Crystal record: CaPb2SnTe4 (P4/mmm)

This crystal was built from SrPb2SnTe4 (P4/mmm; itself a constructed crystal) by replacing Sr by Ca.

r2SCAN: meta-GGA DFT (our DFT code), gave the structure
G0W0@r2SCAN: many-body GW (VASP), at the r2SCAN geometry
PBEsol: plane-wave DFT (our DFT code), relaxed for itself

Computing times, on virtual CPUs of a shared AMD EPYC server
Method | k-points | One run
r2SCAN (our DFT code) | 6×6×2 | 38 s on 1 CPU
PBEsol (our DFT code) | 6×6×2 | 24 s on 1 CPU
mBEEF (VASP) | 6×6×2 | not given
r2SCAN+rVV10 (our DFT code) | 6×6×2 | 30 s on 1 CPU
DD-RSH-CAM (our DFT code) | 3×3×1 | 29 s on 1 CPU
HSE06 (our DFT code) | 5×5×2 | 41 s on 2 CPUs
G0W0@r2SCAN (VASP) | 4×4×1 | not given
evGW0@PBEsol (VASP) | 4×4×1 | not given
One run is the wall time to compute the 8-atom cell from scratch, at fixed geometry with those k-points, plus any analysis of its bands, orbitals and charges, which differs between methods. One run of DD-RSH-CAM (our DFT code) leaves out the run for its permittivity. Semilocal runs correct the energies, forces and stresses of HSE06 (our DFT code) for a coarse k-mesh, and a single run's time leaves them out.

The G0W0@r2SCAN k-mesh misses a band edge, which was reached by a step of 0.13 eV along the r2SCAN bands. Spin-orbit coupling is left out of the properties listed below, though the crystal holds Pb and Te.

The crystal is tetragonal (P4/mmm). Its primitive cell in extended XYZ format, in Å:
8
Lattice="4.5655 0 0 0 4.5655 0 0 0 13.0012" pbc="T T T"
Ca 0 0 0
Sn 0 0 6.501
Te 2.283 2.283 0
Te 2.283 2.283 6.501
Te 0 0 3.254
Te 0 0 9.748
Pb 2.283 2.283 3.258
Pb 2.283 2.283 9.744

Property | Method and value
Band gap (eV) | r2SCAN gives 0.98, G0W0@r2SCAN gives 0.80, PBEsol gives 0.61
Formation energy (eV/atom) | r2SCAN gives −0.785, PBEsol gives −0.657
Volume per atom (Å³) | r2SCAN gives 33.87, PBEsol gives 32.53
Bulk modulus (GPa) | PBEsol gives 44
Harmonic-mean electron mass (m_e) | r2SCAN gives 0.175, PBEsol gives 0.124
Harmonic-mean hole mass (m_e) | r2SCAN gives 0.15, PBEsol gives 0.12

In r2SCAN the gap is indirect; the valence edge is mainly Te p and Sn s; the conduction edge is mainly Pb p. The self-consistent evGW0@PBEsol in the program VASP gives a band gap of 0.74 eV.

At 0 K, r2SCAN finds it unstable, with imaginary vibration at the zone centre (down to 43i cm⁻¹), though PBEsol finds no imaginary vibration at the zone centre.